Relaxed structures from a DFT study of the Si vacancy at the C core of the basal 90° Shockley partial in SiC (P63mc)

They can include metastable forms and reference structures, such as a clean host or a free molecule. Learned potentials proposed many of the starting structures, and made any amorphous part.

The defect in the dipole's cell (C448Si447), relaxed in r2SCAN:
895
Lattice="19.5304 -20.1947 -1.4829 17.7455 20.1947 1.5496 0 0 12.3107" pbc="T T T"
C 7.015 -2.943 -0.102
Si 5.293 -2.297 -0.081
C 19.104 -17.971 -0.028
Si 20.903 -17.347 -0.025
C 20.985 -15.452 -0.003
C 15.69 -15.426 -0.011
Si 17.464 -14.803 -0.004
Si 22.778 -14.825 0.005
C 17.5 -12.909 0.016
C 22.816 -12.919 0.028
Si 15.737 -12.278 0.016
Si 21.043 -12.286 0.025
Si 26.389 -12.307 0.05
C 10.428 -10.417 0.022
C 15.737 -10.399 0.033
C 21.052 -10.39 0.042
Si 13.963 -9.782 0.032
Si 19.273 -9.761 0.041
C 8.647 -7.952 0.003
C 13.942 -7.904 0.049
Si 10.42 -7.36 0.035
C 31.813 -5.315 0.029
Si 6.939 -4.839 -0.042
Si 28.179 -4.573 0.038
C 33.736 -2.811 -0.004
C 28.169 -2.6 0.003
Si 31.968 -2.149 -0.02
C 26.399 -10.39 0.054
Si 24.619 -9.744 0.052
C 19.25 -7.864 0.059
C 24.615 -7.828 0.066
C 29.973 -7.821 0.053
Si 15.697 -7.261 0.057
Si 21.022 -7.23 0.066
Si 26.399 -7.174 0.068
C 10.411 -5.512 0.056
C 15.645 -5.377 0.08
C 20.968 -5.339 0.086
C 26.383 -5.254 0.081
Si 12.134 -4.82 0.075
Si 17.392 -4.729 0.086
Si 22.737 -4.692 0.094
C 12.072 -2.93 0.118
C 17.276 -2.836 0.109
C 22.619 -2.799 0.124
Si 10.3 -2.404 0.128
Si 15.479 -2.22 0.116
Si 20.791 -2.187 0.116
Si 26.224 -2.074 0.132
C 15.244 -0.335 0.14
C 20.573 -0.304 0.135
Si 18.766 0.322 0.123
Si 13.411 0.276 0.177
Si 24.045 0.369 0.194
C 25.84 -0.22 0.3
C 9.755 -0.554 0.388
C 8.331 -0.539 1.123
C 29.621 -0.194 1.305
Si 7.871 -2.376 1.439
C 2.892 -0.322 1.448
Si 4.714 0.297 1.42
Si 31.412 0.386 1.428
Si 18.246 -17.334 1.514
C 23.655 -15.464 1.544
C 18.329 -15.442 1.533
Si 14.834 -14.778 1.531
Si 20.111 -14.813 1.539
Si 7.766 -7.347 1.534
C 7.777 -5.488 1.515
C 4.421 -2.907 1.471
C 30.999 -2.758 1.532
Si 2.704 -2.221 1.466
Si 34.669 -2.186 1.529
Si 29.208 -2.05 1.502
C 34.879 -0.292 1.493
Si 36.682 0.332 1.508
C 4.936 2.188 1.452
C 31.587 2.274 1.501
Si 6.768 2.808 1.475
Si 33.361 2.881 1.515
Si 28.166 3.02 1.526
C 6.813 4.714 1.516
C 28.179 4.868 1.541
Si 29.948 5.45 1.54
Si 10.431 10.443 1.545
C 15.799 12.309 1.532
C 21.101 12.283 1.536
Si 17.584 12.93 1.53
Si 22.874 12.888 1.536
Si 12.242 12.977 1.53
C 17.644 14.822 1.509
C 22.911 14.767 1.514
Si 19.435 15.447 1.505
Si 14.099 15.486 1.506
C 19.554 17.345 1.477
Si 17.811 17.994 1.476
C 14.857 -12.895 1.551
C 20.152 -12.913 1.56
C 25.486 -12.93 1.586
Si 13.092 -12.274 1.551
Si 18.384 -12.284 1.559
Si 23.711 -12.288 1.574
C 13.088 -10.408 1.566
C 18.389 -10.395 1.576
C 23.724 -10.384 1.587
Si 11.313 -9.808 1.564
Si 16.614 -9.766 1.575
Si 21.941 -9.752 1.585
Si 27.292 -9.742 1.597
C 11.302 -7.947 1.573
C 16.589 -7.877 1.593
C 21.928 -7.849 1.602
C 27.296 -7.815 1.603
Si 13.053 -7.299 1.587
Si 18.352 -7.244 1.6
Si 23.706 -7.208 1.608
Si 29.08 -7.167 1.591
C 13.018 -5.425 1.61
C 18.295 -5.356 1.621
C 23.665 -5.309 1.627
C 29.092 -5.233 1.578
Si 9.54 -4.912 1.592
Si 14.75 -4.753 1.621
Si 20.053 -4.714 1.629
Si 30.924 -4.658 1.565
Si 25.445 -4.644 1.631
C 9.549 -3.076 1.648
C 14.645 -2.86 1.65
Si 18.124 -2.202 1.649
C 10.507 2.095 1.639
C 15.935 2.201 1.641
C 21.248 2.229 1.643
C 26.43 2.389 1.638
Si 12.303 2.772 1.639
Si 17.699 2.836 1.634
Si 22.986 2.876 1.644
C 12.239 4.676 1.6
C 17.614 4.725 1.608
C 22.921 4.76 1.609
Si 8.629 5.303 1.563
Si 14.022 5.333 1.601
Si 19.379 5.364 1.605
Si 24.663 5.43 1.596
C 8.638 7.231 1.557
C 13.993 7.241 1.578
C 19.339 7.257 1.582
C 24.643 7.3 1.577
C 29.954 7.319 1.559
Si 12.207 7.871 1.57
Si 17.558 7.878 1.578
Si 22.869 7.893 1.579
Si 28.18 7.92 1.562
C 12.208 9.783 1.552
C 17.55 9.769 1.557
C 22.857 9.765 1.562
Si 15.776 10.407 1.551
Si 21.09 10.396 1.557
Si 26.397 10.379 1.565
C 19.933 -2.821 1.652
C 25.35 -2.745 1.668
Si 12.858 -2.264 1.664
Si 23.486 -2.156 1.667
C 12.536 -0.383 1.73
C 17.914 -0.317 1.662
C 23.217 -0.279 1.719
Si 16.099 0.308 1.669
Si 21.417 0.338 1.678
Si 10.651 0.194 1.844
Si 26.622 0.544 1.882
Si 7.452 0.246 2.693
Si 28.832 0.548 2.808
C 5.6 -0.36 2.901
Si 6.93 -4.854 3.041
C 7.001 -2.982 2.987
Si 5.323 -2.258 2.982
C 32.237 -0.263 2.981
Si 2.052 0.322 2.985
Si 34.036 0.348 3.028
C 7.673 2.127 2.982
C 2.237 2.214 2.997
C 29.008 2.394 3.043
Si 4.051 2.833 2.994
Si 30.768 2.943 3.047
Si 5.925 5.354 3.05
C 14.976 14.841 3.048
C 20.284 14.798 3.05
Si 16.778 15.464 3.044
C 16.895 17.362 3.021
C 19.102 -17.97 3.053
Si 20.9 -17.344 3.056
C 20.983 -15.45 3.077
C 15.69 -15.426 3.067
Si 17.464 -14.803 3.074
Si 22.775 -14.824 3.085
C 17.5 -12.909 3.094
C 22.815 -12.918 3.107
Si 15.737 -12.278 3.093
Si 21.042 -12.286 3.104
Si 26.389 -12.306 3.129
C 10.428 -10.416 3.1
C 15.736 -10.398 3.11
C 21.052 -10.39 3.12
C 26.4 -10.39 3.133
Si 13.963 -9.781 3.109
Si 19.272 -9.76 3.119
Si 24.619 -9.744 3.13
C 8.647 -7.95 3.08
C 13.942 -7.902 3.124
C 19.251 -7.864 3.136
C 24.615 -7.828 3.144
C 29.973 -7.821 3.131
Si 10.419 -7.356 3.11
Si 15.696 -7.26 3.134
Si 21.022 -7.23 3.143
Si 26.399 -7.174 3.146
C 10.41 -5.505 3.13
C 31.813 -5.315 3.107
Si 28.179 -4.573 3.115
C 33.736 -2.811 3.075
C 28.169 -2.6 3.08
Si 31.967 -2.149 3.058
C 34.206 2.239 3.053
Si 9.537 2.702 3.134
C 9.527 4.634 3.117
C 14.935 4.709 3.145
C 20.275 4.736 3.149
C 25.545 4.831 3.136
C 30.812 4.816 3.074
Si 11.321 5.301 3.13
Si 16.709 5.352 3.142
Si 22.03 5.381 3.144
Si 27.3 5.465 3.091
C 11.312 7.225 3.109
C 16.671 7.251 3.12
C 21.996 7.266 3.121
C 27.295 7.326 3.099
Si 9.532 7.873 3.096
Si 14.886 7.874 3.114
Si 20.22 7.882 3.118
Si 25.52 7.912 3.112
C 9.538 9.794 3.085
C 14.882 9.773 3.094
C 20.207 9.766 3.098
C 25.511 9.772 3.105
Si 13.106 10.42 3.088
Si 18.437 10.401 3.093
Si 23.738 10.385 3.098
C 13.127 12.331 3.072
C 18.456 12.296 3.072
C 23.74 12.258 3.08
Si 14.92 12.945 3.068
Si 20.232 12.913 3.071
Si 22.063 15.406 3.052
C 15.644 -5.376 3.155
C 20.968 -5.339 3.163
C 26.383 -5.254 3.159
Si 12.138 -4.82 3.153
Si 17.391 -4.728 3.163
Si 22.737 -4.692 3.172
C 12.081 -2.935 3.195
C 17.274 -2.836 3.185
C 22.619 -2.799 3.201
Si 10.319 -2.402 3.214
Si 15.477 -2.22 3.19
Si 20.792 -2.187 3.193
Si 26.224 -2.074 3.21
C 15.239 -0.335 3.211
C 20.574 -0.304 3.212
Si 13.404 0.276 3.249
Si 18.767 0.322 3.198
C 13.242 2.17 3.186
C 18.604 2.214 3.177
C 23.866 2.26 3.189
Si 15.017 2.817 3.175
Si 20.356 2.85 3.176
Si 25.569 2.97 3.175
Si 24.045 0.369 3.272
C 25.84 -0.22 3.378
C 9.884 -0.565 3.492
C 8.299 -0.549 4.113
C 29.621 -0.194 4.383
C 4.434 -2.877 4.535
Si 7.887 -2.383 4.503
Si 2.71 -2.215 4.539
C 2.924 -0.319 4.507
Si 4.75 0.296 4.463
Si 31.411 0.386 4.506
C 4.934 2.188 4.523
Si 6.771 2.782 4.527
C 17.993 19.89 4.537
Si 18.245 -17.333 4.593
C 23.658 -15.469 4.62
C 18.329 -15.442 4.611
Si 14.833 -14.778 4.609
Si 20.111 -14.812 4.618
C 14.857 -12.895 4.629
C 20.152 -12.913 4.639
Si 13.092 -12.273 4.629
Si 18.384 -12.284 4.637
C 13.088 -10.407 4.643
Si 11.313 -9.807 4.641
C 11.302 -7.946 4.649
Si 7.767 -7.349 4.614
C 7.779 -5.493 4.594
Si 30.924 -4.658 4.643
C 30.998 -2.758 4.61
Si 34.668 -2.185 4.609
Si 29.208 -2.05 4.58
C 34.876 -0.292 4.575
Si 36.678 0.333 4.591
C 31.587 2.274 4.578
Si 33.361 2.881 4.594
Si 28.166 3.02 4.604
C 6.817 4.689 4.58
C 28.179 4.868 4.619
Si 8.626 5.294 4.64
Si 29.948 5.45 4.618
C 8.636 7.226 4.634
C 29.954 7.319 4.637
Si 12.205 7.867 4.646
Si 28.179 7.92 4.64
C 12.207 9.781 4.629
C 17.55 9.769 4.635
C 22.857 9.765 4.64
Si 10.43 10.443 4.623
Si 15.777 10.407 4.629
Si 21.088 10.394 4.635
Si 26.397 10.381 4.641
C 15.799 12.309 4.61
C 21.099 12.28 4.614
Si 17.584 12.93 4.607
Si 22.871 12.882 4.616
Si 12.242 12.977 4.608
C 17.642 14.822 4.588
C 22.907 14.754 4.595
Si 19.432 15.448 4.584
Si 14.099 15.486 4.584
C 19.548 17.345 4.559
Si 17.806 17.994 4.557
C 25.489 -12.94 4.66
Si 23.712 -12.292 4.651
C 18.389 -10.395 4.654
C 23.725 -10.387 4.665
Si 16.614 -9.766 4.653
Si 21.942 -9.754 4.663
Si 27.292 -9.742 4.675
C 16.589 -7.877 4.67
C 21.928 -7.85 4.68
C 27.296 -7.815 4.681
Si 13.054 -7.301 4.664
Si 18.352 -7.244 4.677
Si 23.706 -7.208 4.686
Si 29.08 -7.167 4.669
C 13.02 -5.427 4.687
C 18.295 -5.356 4.698
C 23.665 -5.309 4.705
C 29.092 -5.233 4.656
Si 9.541 -4.914 4.669
Si 14.753 -4.755 4.698
Si 20.053 -4.714 4.706
Si 25.445 -4.644 4.709
C 9.556 -3.081 4.725
C 14.652 -2.861 4.727
C 19.933 -2.821 4.728
C 25.35 -2.745 4.746
Si 12.868 -2.263 4.742
Si 18.125 -2.202 4.724
Si 23.485 -2.156 4.745
C 17.916 -0.317 4.736
Si 16.101 0.308 4.743
C 10.507 2.089 4.713
C 15.937 2.201 4.717
C 21.248 2.229 4.72
C 26.43 2.389 4.716
Si 12.302 2.771 4.714
Si 17.7 2.836 4.711
Si 22.986 2.876 4.721
C 12.237 4.674 4.677
C 17.614 4.725 4.686
C 22.921 4.76 4.687
Si 14.021 5.332 4.677
Si 19.379 5.364 4.683
Si 24.663 5.43 4.673
C 13.992 7.24 4.655
C 19.339 7.257 4.66
C 24.643 7.3 4.655
Si 17.559 7.879 4.656
Si 22.869 7.893 4.656
C 12.572 -0.379 4.819
C 23.216 -0.279 4.796
Si 21.416 0.338 4.756
Si 10.702 0.188 4.935
Si 26.622 0.544 4.96
Si 7.486 0.218 5.788
Si 28.832 0.548 5.886
C 5.619 -0.357 5.967
C 7.683 2.114 6.046
C 19.106 -17.97 6.13
Si 20.905 -17.346 6.134
C 15.689 -15.425 6.144
Si 6.936 -4.848 6.119
C 7.016 -2.974 6.064
Si 5.336 -2.253 6.058
Si 31.967 -2.149 6.136
C 32.236 -0.262 6.059
Si 2.075 0.32 6.054
Si 34.034 0.349 6.107
C 2.242 2.213 6.073
C 34.206 2.239 6.132
C 29.008 2.394 6.121
Si 4.055 2.828 6.07
Si 30.767 2.943 6.125
Si 5.93 5.339 6.121
C 13.127 12.33 6.149
C 18.457 12.298 6.15
Si 14.92 12.945 6.145
Si 20.234 12.916 6.149
C 14.975 14.841 6.126
C 20.289 14.805 6.127
Si 22.069 15.42 6.123
Si 16.778 15.464 6.123
C 16.893 17.362 6.101
C 20.985 -15.452 6.154
Si 17.463 -14.802 6.152
Si 22.778 -14.828 6.163
C 17.5 -12.909 6.172
C 22.816 -12.922 6.185
Si 15.737 -12.278 6.171
Si 21.043 -12.287 6.182
Si 26.39 -12.311 6.206
C 10.429 -10.417 6.177
C 15.737 -10.399 6.188
C 21.053 -10.391 6.198
C 26.4 -10.393 6.21
Si 13.964 -9.782 6.186
Si 19.273 -9.761 6.197
Si 24.62 -9.746 6.208
C 8.648 -7.951 6.158
C 13.943 -7.905 6.2
C 19.25 -7.864 6.214
C 24.616 -7.829 6.221
C 29.973 -7.822 6.208
Si 10.421 -7.358 6.187
Si 15.697 -7.262 6.211
Si 21.022 -7.231 6.221
Si 26.399 -7.175 6.223
C 10.413 -5.508 6.205
C 15.647 -5.378 6.232
C 20.968 -5.339 6.241
C 26.383 -5.254 6.237
C 31.812 -5.315 6.185
Si 12.141 -4.824 6.229
Si 17.394 -4.729 6.24
Si 22.737 -4.692 6.25
Si 28.179 -4.573 6.193
C 33.735 -2.811 6.153
C 28.168 -2.6 6.158
Si 9.546 2.694 6.209
C 9.529 4.629 6.194
C 14.936 4.71 6.222
C 20.275 4.736 6.227
C 25.545 4.831 6.213
C 30.812 4.816 6.152
Si 11.321 5.299 6.207
Si 16.71 5.353 6.219
Si 22.03 5.38 6.222
Si 27.3 5.465 6.169
C 11.311 7.223 6.187
C 16.671 7.251 6.197
C 21.996 7.266 6.199
C 27.295 7.325 6.177
Si 9.532 7.87 6.173
Si 14.885 7.873 6.191
Si 20.22 7.882 6.196
Si 25.52 7.912 6.189
C 9.538 9.793 6.162
C 14.883 9.773 6.171
C 20.207 9.765 6.177
C 25.512 9.772 6.182
Si 13.106 10.418 6.165
Si 18.438 10.402 6.171
Si 23.738 10.384 6.177
C 23.74 12.256 6.159
C 12.089 -2.939 6.271
C 17.28 -2.837 6.262
C 22.619 -2.799 6.279
Si 10.326 -2.409 6.289
Si 15.486 -2.221 6.266
Si 20.791 -2.187 6.271
Si 26.224 -2.074 6.288
C 15.259 -0.336 6.29
C 20.572 -0.304 6.289
Si 13.437 0.276 6.327
Si 18.765 0.321 6.276
Si 24.045 0.369 6.349
C 13.246 2.17 6.263
C 18.603 2.214 6.255
C 23.866 2.26 6.267
Si 15.019 2.818 6.252
Si 20.355 2.85 6.254
Si 25.569 2.97 6.252
C 25.84 -0.22 6.456
C 9.902 -0.572 6.564
C 8.329 -0.551 7.192
C 29.62 -0.194 7.46
Si 4.773 0.292 7.542
C 4.445 -2.873 7.612
Si 7.901 -2.378 7.589
Si 2.719 -2.216 7.616
C 2.942 -0.319 7.584
Si 31.41 0.386 7.584
C 4.944 2.184 7.6
Si 6.779 2.775 7.599
C 19.556 17.348 7.635
Si 17.811 17.995 7.634
C 18.008 19.891 7.611
Si 18.246 -17.333 7.669
C 23.662 -15.475 7.699
C 18.329 -15.442 7.688
Si 14.833 -14.778 7.686
Si 20.112 -14.813 7.696
C 14.857 -12.895 7.707
C 20.152 -12.914 7.716
C 25.49 -12.943 7.737
Si 13.092 -12.273 7.707
Si 18.384 -12.284 7.715
Si 23.714 -12.294 7.728
C 13.088 -10.408 7.721
C 18.389 -10.395 7.732
C 23.726 -10.388 7.742
Si 11.313 -9.809 7.718
Si 16.614 -9.767 7.731
Si 21.943 -9.754 7.741
C 11.303 -7.948 7.726
C 16.588 -7.877 7.748
Si 7.767 -7.349 7.691
Si 13.056 -7.305 7.74
Si 29.08 -7.167 7.746
C 7.781 -5.492 7.673
C 29.092 -5.233 7.734
Si 9.544 -4.919 7.745
Si 30.924 -4.658 7.721
C 30.998 -2.758 7.688
Si 34.67 -2.185 7.686
Si 29.208 -2.05 7.657
C 34.881 -0.292 7.65
Si 36.685 0.333 7.666
C 31.586 2.275 7.656
Si 33.36 2.881 7.672
Si 28.166 3.02 7.681
C 6.822 4.681 7.655
C 28.179 4.868 7.697
Si 8.629 5.291 7.716
Si 29.948 5.45 7.695
C 8.638 7.223 7.711
C 13.993 7.24 7.732
C 19.339 7.256 7.738
C 24.643 7.3 7.732
C 29.954 7.319 7.714
Si 12.205 7.867 7.724
Si 17.559 7.879 7.733
Si 22.869 7.893 7.734
Si 28.18 7.92 7.717
C 12.207 9.78 7.706
C 17.551 9.77 7.713
C 22.856 9.764 7.718
Si 10.431 10.442 7.7
Si 15.777 10.408 7.707
Si 21.089 10.395 7.712
Si 26.397 10.38 7.72
C 15.8 12.31 7.687
C 21.101 12.282 7.691
Si 17.585 12.931 7.685
Si 22.873 12.887 7.692
Si 12.242 12.977 7.685
C 17.645 14.824 7.665
C 22.91 14.764 7.669
Si 14.099 15.486 7.662
Si 19.436 15.451 7.661
Si 27.292 -9.743 7.752
C 21.928 -7.85 7.757
C 27.296 -7.815 7.758
Si 18.352 -7.244 7.756
Si 23.707 -7.208 7.763
C 13.025 -5.434 7.761
C 18.295 -5.356 7.776
C 23.664 -5.309 7.782
Si 14.757 -4.757 7.775
Si 20.053 -4.714 7.784
Si 25.445 -4.644 7.787
C 9.567 -3.088 7.802
C 14.662 -2.865 7.802
C 19.933 -2.821 7.807
C 25.35 -2.745 7.824
Si 12.883 -2.27 7.815
Si 18.125 -2.203 7.804
Si 23.485 -2.156 7.823
C 17.917 -0.318 7.818
Si 16.104 0.307 7.826
Si 21.415 0.338 7.833
C 10.516 2.08 7.791
C 15.936 2.2 7.796
C 21.247 2.229 7.798
C 26.43 2.389 7.793
Si 12.306 2.771 7.79
Si 17.7 2.836 7.79
Si 22.986 2.876 7.799
C 12.239 4.674 7.754
C 17.614 4.725 7.763
C 22.92 4.76 7.765
Si 14.022 5.332 7.754
Si 19.379 5.364 7.761
Si 24.663 5.43 7.751
C 12.602 -0.384 7.886
C 23.216 -0.279 7.874
Si 10.755 0.173 7.991
Si 26.622 0.544 8.038
Si 7.51 0.243 8.87
Si 28.832 0.548 8.964
C 7.025 -2.97 9.149
Si 5.346 -2.257 9.143
C 5.654 -0.36 9.057
C 32.237 -0.263 9.136
Si 2.082 0.319 9.129
C 7.694 2.116 9.133
C 19.106 -17.971 9.206
Si 20.905 -17.348 9.21
C 20.986 -15.453 9.231
C 15.69 -15.425 9.222
Si 17.464 -14.803 9.229
Si 22.779 -14.828 9.239
C 17.5 -12.909 9.249
Si 15.737 -12.278 9.249
C 8.648 -7.952 9.236
Si 6.941 -4.846 9.2
C 33.736 -2.811 9.23
C 28.168 -2.6 9.236
Si 31.967 -2.149 9.213
Si 34.036 0.349 9.183
C 2.249 2.211 9.151
C 34.206 2.239 9.208
C 29.008 2.395 9.199
Si 4.066 2.821 9.151
Si 30.767 2.943 9.202
C 30.812 4.816 9.229
Si 5.934 5.332 9.199
Si 27.3 5.465 9.246
C 9.538 9.793 9.239
C 14.883 9.773 9.249
Si 13.106 10.419 9.242
Si 18.439 10.403 9.248
C 13.127 12.331 9.226
C 18.459 12.299 9.227
C 23.741 12.257 9.234
Si 14.92 12.945 9.223
Si 20.236 12.918 9.226
C 14.976 14.841 9.204
C 20.292 14.807 9.204
Si 22.074 15.422 9.2
Si 16.779 15.465 9.2
C 16.895 17.363 9.177
C 22.816 -12.921 9.261
Si 21.043 -12.287 9.258
Si 26.39 -12.31 9.282
C 10.429 -10.417 9.255
C 15.737 -10.398 9.266
C 21.053 -10.391 9.275
C 26.4 -10.392 9.287
Si 13.963 -9.782 9.264
Si 19.273 -9.761 9.274
Si 24.62 -9.745 9.285
C 13.942 -7.903 9.28
C 19.25 -7.864 9.292
C 24.616 -7.828 9.299
C 29.973 -7.821 9.286
Si 10.422 -7.36 9.264
Si 15.696 -7.261 9.29
Si 21.022 -7.231 9.299
Si 26.399 -7.175 9.301
C 10.418 -5.512 9.283
C 15.645 -5.378 9.312
C 20.968 -5.339 9.319
C 26.383 -5.254 9.314
C 31.813 -5.315 9.262
Si 12.153 -4.837 9.306
Si 17.392 -4.729 9.319
Si 22.737 -4.692 9.327
Si 28.179 -4.573 9.271
C 12.121 -2.963 9.345
C 17.278 -2.837 9.342
Si 15.482 -2.222 9.348
Si 20.791 -2.187 9.349
C 13.244 2.168 9.342
C 18.603 2.214 9.333
C 23.866 2.26 9.344
Si 9.55 2.696 9.286
Si 15.019 2.817 9.331
Si 20.355 2.85 9.332
Si 25.569 2.97 9.33
C 9.532 4.63 9.271
C 14.936 4.709 9.299
C 20.275 4.736 9.304
C 25.545 4.831 9.291
Si 11.323 5.3 9.285
Si 16.71 5.352 9.297
Si 22.03 5.381 9.3
C 11.312 7.224 9.265
C 16.672 7.251 9.275
C 21.996 7.266 9.277
C 27.295 7.326 9.255
Si 9.532 7.87 9.25
Si 14.886 7.873 9.268
Si 20.22 7.882 9.274
Si 25.52 7.912 9.267
C 20.208 9.766 9.254
C 25.512 9.772 9.26
Si 23.738 10.384 9.253
C 22.619 -2.799 9.357
Si 10.371 -2.455 9.36
Si 26.224 -2.074 9.365
C 15.252 -0.337 9.375
C 20.573 -0.304 9.368
Si 13.424 0.275 9.412
Si 18.766 0.322 9.356
Si 24.045 0.369 9.427
C 25.839 -0.22 9.533
C 9.992 -0.626 9.573
C 8.536 -0.689 10.002
C 29.621 -0.194 10.538
Si 4.8 0.289 10.626
Si 18.247 -17.334 10.746
C 4.433 -2.898 10.678
Si 7.932 -2.353 10.667
Si 2.716 -2.219 10.691
Si 29.208 -2.05 10.735
C 2.94 -0.324 10.658
C 34.881 -0.292 10.726
Si 36.685 0.332 10.741
Si 31.411 0.386 10.661
C 4.955 2.174 10.687
C 31.587 2.275 10.734
Si 6.791 2.741 10.694
Si 33.361 2.881 10.749
C 6.826 4.677 10.736
C 17.645 14.823 10.742
C 22.915 14.76 10.744
Si 19.436 15.45 10.738
Si 14.099 15.486 10.739
C 19.555 17.347 10.709
Si 17.813 17.994 10.71
C 18.012 19.89 10.686
C 23.66 -15.472 10.774
C 18.33 -15.442 10.765
Si 14.833 -14.778 10.764
Si 20.112 -14.813 10.772
C 14.857 -12.895 10.784
C 20.152 -12.914 10.793
C 25.489 -12.938 10.813
Si 13.092 -12.274 10.784
Si 18.384 -12.284 10.792
Si 23.713 -12.292 10.805
C 13.088 -10.408 10.8
C 18.389 -10.395 10.809
C 23.725 -10.387 10.819
Si 11.313 -9.809 10.797
Si 16.614 -9.767 10.809
Si 21.942 -9.754 10.818
Si 27.292 -9.742 10.829
C 11.302 -7.947 10.806
C 16.588 -7.877 10.826
C 21.928 -7.85 10.835
C 27.296 -7.815 10.836
Si 7.767 -7.35 10.769
Si 13.055 -7.303 10.823
Si 18.352 -7.244 10.834
Si 23.706 -7.208 10.841
Si 29.08 -7.167 10.824
C 7.783 -5.493 10.751
C 13.021 -5.431 10.848
C 29.092 -5.233 10.811
Si 9.548 -4.926 10.825
Si 30.924 -4.658 10.798
C 30.998 -2.758 10.765
Si 34.67 -2.185 10.762
Si 28.166 3.02 10.759
C 12.238 4.673 10.832
C 17.614 4.725 10.841
C 22.921 4.76 10.843
C 28.178 4.868 10.774
Si 8.631 5.293 10.795
Si 14.022 5.331 10.832
Si 19.379 5.364 10.838
Si 24.663 5.43 10.829
Si 29.948 5.45 10.773
C 8.638 7.226 10.788
C 13.993 7.24 10.81
C 19.339 7.257 10.816
C 24.643 7.3 10.81
C 29.954 7.319 10.792
Si 12.207 7.87 10.801
Si 17.559 7.879 10.811
Si 22.869 7.893 10.812
Si 28.18 7.92 10.795
C 12.208 9.783 10.783
C 17.551 9.77 10.79
C 22.857 9.765 10.795
Si 10.431 10.443 10.777
Si 15.777 10.408 10.784
Si 21.089 10.396 10.789
Si 26.397 10.38 10.797
C 15.8 12.31 10.765
C 21.101 12.282 10.769
Si 17.585 12.931 10.763
Si 22.874 12.885 10.768
Si 12.242 12.977 10.763
C 18.295 -5.356 10.854
C 23.665 -5.309 10.86
Si 14.753 -4.756 10.856
Si 20.053 -4.714 10.862
Si 25.445 -4.644 10.864
C 9.578 -3.104 10.875
C 14.653 -2.862 10.887
C 19.933 -2.821 10.885
C 25.35 -2.745 10.901
Si 12.868 -2.267 10.9
Si 18.124 -2.202 10.883
Si 23.485 -2.156 10.9
C 17.916 -0.317 10.896
Si 16.101 0.307 10.906
Si 21.416 0.338 10.911
C 10.501 2.084 10.868
C 15.936 2.201 10.875
C 21.248 2.229 10.876
C 26.43 2.389 10.871
Si 12.302 2.767 10.868
Si 17.699 2.836 10.868
Si 22.986 2.876 10.877
C 12.559 -0.382 10.977
C 23.217 -0.279 10.952
Si 10.669 0.187 11.082
Si 26.622 0.544 11.115
Si 28.832 0.548 12.041
C 5.373 -0.457 12.196
C 32.237 -0.263 12.213
Si 2.075 0.316 12.207
C 2.246 2.209 12.227
Si 4.062 2.823 12.227
Si 34.036 0.348 12.259
C 34.206 2.239 12.285
C 7.727 2.355 12.26
C 29.008 2.394 12.276
Si 30.767 2.943 12.28
C 30.812 4.816 12.307
Si 5.932 5.339 12.274
Si 27.3 5.465 12.324
C 11.317 7.232 12.342
C 27.295 7.326 12.332
Si 9.534 7.872 12.328
Si 14.885 7.873 12.346
Si 25.52 7.912 12.345
C 9.538 9.794 12.317
C 14.882 9.773 12.326
C 20.208 9.766 12.332
C 25.511 9.772 12.338
Si 13.106 10.419 12.32
Si 18.438 10.402 12.326
Si 23.738 10.385 12.332
C 13.127 12.331 12.304
C 18.457 12.297 12.305
C 23.74 12.258 12.313
Si 14.92 12.945 12.3
Si 20.234 12.915 12.303
C 14.976 14.841 12.281
C 20.288 14.801 12.281
Si 22.069 15.411 12.271
Si 16.779 15.464 12.277
C 16.896 17.362 12.253
C 13.24 2.17 12.421
C 18.604 2.214 12.411
C 23.866 2.26 12.422
Si 9.568 2.726 12.376
Si 15.016 2.817 12.408
Si 20.356 2.85 12.409
Si 25.569 2.97 12.408
C 9.547 4.659 12.351
C 14.935 4.709 12.378
C 20.275 4.736 12.382
C 25.545 4.831 12.369
Si 11.331 5.313 12.363
Si 16.709 5.352 12.375
Si 22.03 5.381 12.377
C 16.671 7.251 12.352
C 21.996 7.266 12.354
Si 20.22 7.882 12.351
C 18.006 19.89 13.761
